Relaxed structures from a DFT study of Ge on Sb's site at the intrinsic stacking fault on (111) in GaSb (F-43m)

They can include metastable forms and reference structures, such as a clean host or a free molecule. Learned potentials proposed many of the starting structures, and made any amorphous part.

A guest at one site (Ga96GeSb95, charge -1), relaxed in r2SCAN:
192
Lattice="13.009 -7.5107 0 0 15.0215 0 0 0 28.3559" pbc="T T T"
Sb 6.502 -3.751 2.629
Sb 10.847 -3.759 2.625
Sb 0.008 0.005 2.59
Sb 4.325 0.008 2.59
Sb 8.668 0.001 2.628
Sb 2.166 3.746 2.589
Sb 6.495 3.752 2.626
Sb 10.841 3.758 2.628
Sb 0 7.509 2.627
Sb 4.333 7.51 2.629
Sb 8.674 7.511 2.629
Sb 2.167 11.276 2.626
Ga 8.675 -5.003 3.507
Ga 10.839 -1.254 3.505
Ga 2.168 -1.233 3.506
Ga 6.485 -1.239 3.497
Ga 0.013 2.496 3.505
Ga 4.32 2.497 3.507
Ga 8.669 2.508 3.507
Ga 2.167 6.239 3.497
Ga 6.504 6.257 3.507
Ga 10.857 6.27 3.497
Ga 0.003 10.016 3.506
Ga 4.332 10.018 3.507
Sb 8.671 -5.006 6.167
Sb 10.839 -1.251 6.166
Sb 2.166 -1.25 6.166
Sb 6.499 -1.248 6.161
Sb -0.001 2.504 6.165
Sb 4.333 2.504 6.167
Sb 8.67 2.505 6.167
Sb 13.008 2.504 6.167
Sb 2.166 6.256 6.161
Sb 6.503 6.26 6.168
Sb 10.842 6.262 6.161
Sb 4.334 10.016 6.168
Ga 8.668 -2.5 7.049
Ga 8.674 5.01 7.05
Ga 2.167 8.76 7.049
Ga 10.841 -6.258 7.052
Ga 4.333 -2.5 7.053
Ga 2.166 1.253 7.055
Ga 6.501 1.254 7.053
Ga 10.839 1.253 7.052
Ga -0.001 5.006 7.052
Ga 4.334 5.007 7.053
Ga 6.503 8.764 7.054
Ga 0 12.52 7.052
Sb 4.335 -2.503 9.711
Sb 8.67 -2.502 9.708
Sb 13.007 -2.503 9.709
Sb 2.166 1.252 9.712
Sb 6.503 1.252 9.71
Sb 10.839 1.252 9.71
Sb 4.334 5.008 9.711
Sb 8.672 5.008 9.709
Sb 13.007 5.007 9.71
Sb 2.166 8.762 9.708
Sb 6.502 8.763 9.711
Sb 10.838 8.762 9.71
Ga 13.007 -7.511 10.602
Ga 6.503 -3.754 10.602
Ga 10.839 -3.755 10.599
Ga 4.335 0.001 10.603
Ga 8.671 0 10.602
Ga 13.008 0 10.601
Ga 2.166 3.756 10.602
Ga 6.503 3.757 10.601
Ga 10.839 3.756 10.602
Ga 4.334 7.512 10.603
Ga 8.671 7.511 10.603
Ga 2.167 11.266 10.6
Sb 6.504 -3.756 13.275
Sb 10.84 -3.756 13.272
Sb 0 -0.001 13.274
Sb 4.336 -0.001 13.275
Sb 8.672 -0.001 13.274
Sb 2.168 3.755 13.274
Sb 6.504 3.755 13.274
Sb 10.84 3.755 13.274
Sb 0 7.51 13.274
Sb 4.336 7.51 13.275
Sb 8.672 7.51 13.275
Sb 2.168 11.265 13.273
Ga 10.84 -6.259 14.171
Ga 8.672 -2.505 14.172
Ga 2.167 1.251 14.171
Ga 6.504 1.251 14.172
Ga 10.84 1.251 14.171
Ga -0.001 5.006 14.17
Ga 4.336 5.006 14.172
Ga 8.671 5.006 14.173
Ga 2.167 8.762 14.172
Ga 6.504 8.762 14.171
Ga -0.001 12.517 14.171
Ga 4.335 12.517 14.172
Sb 10.845 -6.259 16.84
Sb 4.339 -2.503 16.841
Sb 8.677 -2.504 16.841
Sb 2.171 1.252 16.84
Sb 6.506 1.252 16.841
Sb 10.844 1.251 16.84
Sb 0.003 5.006 16.84
Sb 4.339 5.007 16.841
Sb 8.674 5.006 16.842
Sb 2.171 8.764 16.842
Sb 6.508 8.763 16.84
Sb 0.003 12.518 16.84
Ga 6.508 -3.754 17.734
Ga 10.846 -3.756 17.736
Ga 0.004 0 17.736
Ga 4.339 0.001 17.736
Ga 8.675 0 17.733
Ga 2.172 3.755 17.735
Ga 6.506 3.755 17.738
Ga 10.845 3.756 17.733
Ga 0.004 7.511 17.732
Ga 4.34 7.511 17.733
Ga 8.677 7.511 17.733
Ga 2.171 11.269 17.738
Sb 6.507 -3.754 20.385
Sb 10.849 -3.759 20.389
Sb 0.006 0.001 20.387
Sb 4.335 0.002 20.388
Sb 8.674 -0.001 20.384
Sb 2.171 3.751 20.387
Sb 6.501 3.752 20.391
Sb 10.844 3.756 20.384
Sb 0.003 7.509 20.384
Sb 4.338 7.51 20.385
Sb 8.676 7.51 20.384
Sb 2.171 11.273 20.391
Ga 8.677 -5.007 21.271
Ga 10.843 -1.253 21.27
Ga 2.171 -1.246 21.293
Ga 6.504 -1.25 21.275
Ga 0.008 2.5 21.292
Ga 4.334 2.501 21.294
Ga 8.675 2.504 21.272
Ga 2.171 6.255 21.274
Ga 6.508 6.259 21.272
Ga 10.847 6.26 21.274
Ga 0.004 10.014 21.271
Ga 4.339 10.015 21.272
Sb 8.677 -5.007 23.923
Sb 10.844 -1.254 23.923
Sb 2.169 -1.215 23.945
Sb 6.496 -1.246 23.927
Sb 0.034 2.484 23.943
Sb 4.305 2.486 23.946
Sb 8.67 2.503 23.924
Sb 2.17 6.249 23.926
Sb 6.505 6.257 23.924
Sb 10.851 6.264 23.927
Sb 0.003 10.016 23.923
Sb 4.336 10.018 23.924
Ga 10.853 -6.247 24.811
Ga 8.668 -2.499 24.801
Ga 13.006 -2.519 24.811
Ga 6.494 1.264 24.813
Ga 10.842 1.252 24.802
Ga 4.343 4.993 24.813
Ga 8.682 5.011 24.802
Ga 2.17 8.755 24.802
Ga 6.506 8.763 24.803
Ga 0.017 12.521 24.813
Ga 4.322 12.523 24.813
Ga 2.169 1.252 24.996
Sb 10.881 -6.272 27.463
Sb 4.327 -2.461 27.465
Sb 8.671 -2.502 27.456
Sb 6.464 1.241 27.465
Ge 2.167 1.253 27.455
Sb 10.84 1.252 27.457
Sb 0.03 4.978 27.463
Sb 4.305 4.98 27.465
Sb 8.674 5.009 27.457
Sb 2.168 8.762 27.457
Sb 6.504 8.764 27.458
Sb 0.009 12.559 27.464
Ga 10.848 -3.76 28.317
Ga 6.488 -3.742 28.326
Ga 8.653 0.01 28.325
Ga 0.158 0.092 28.269
Ga 4.178 0.093 28.268
Ga 2.169 3.574 28.268
Ga 6.497 3.753 28.319
Ga 10.858 3.768 28.324
Ga 0.003 7.49 28.324
Ga 4.335 7.491 28.326
Ga 8.692 7.521 28.325
Ga 2.168 11.276 28.318
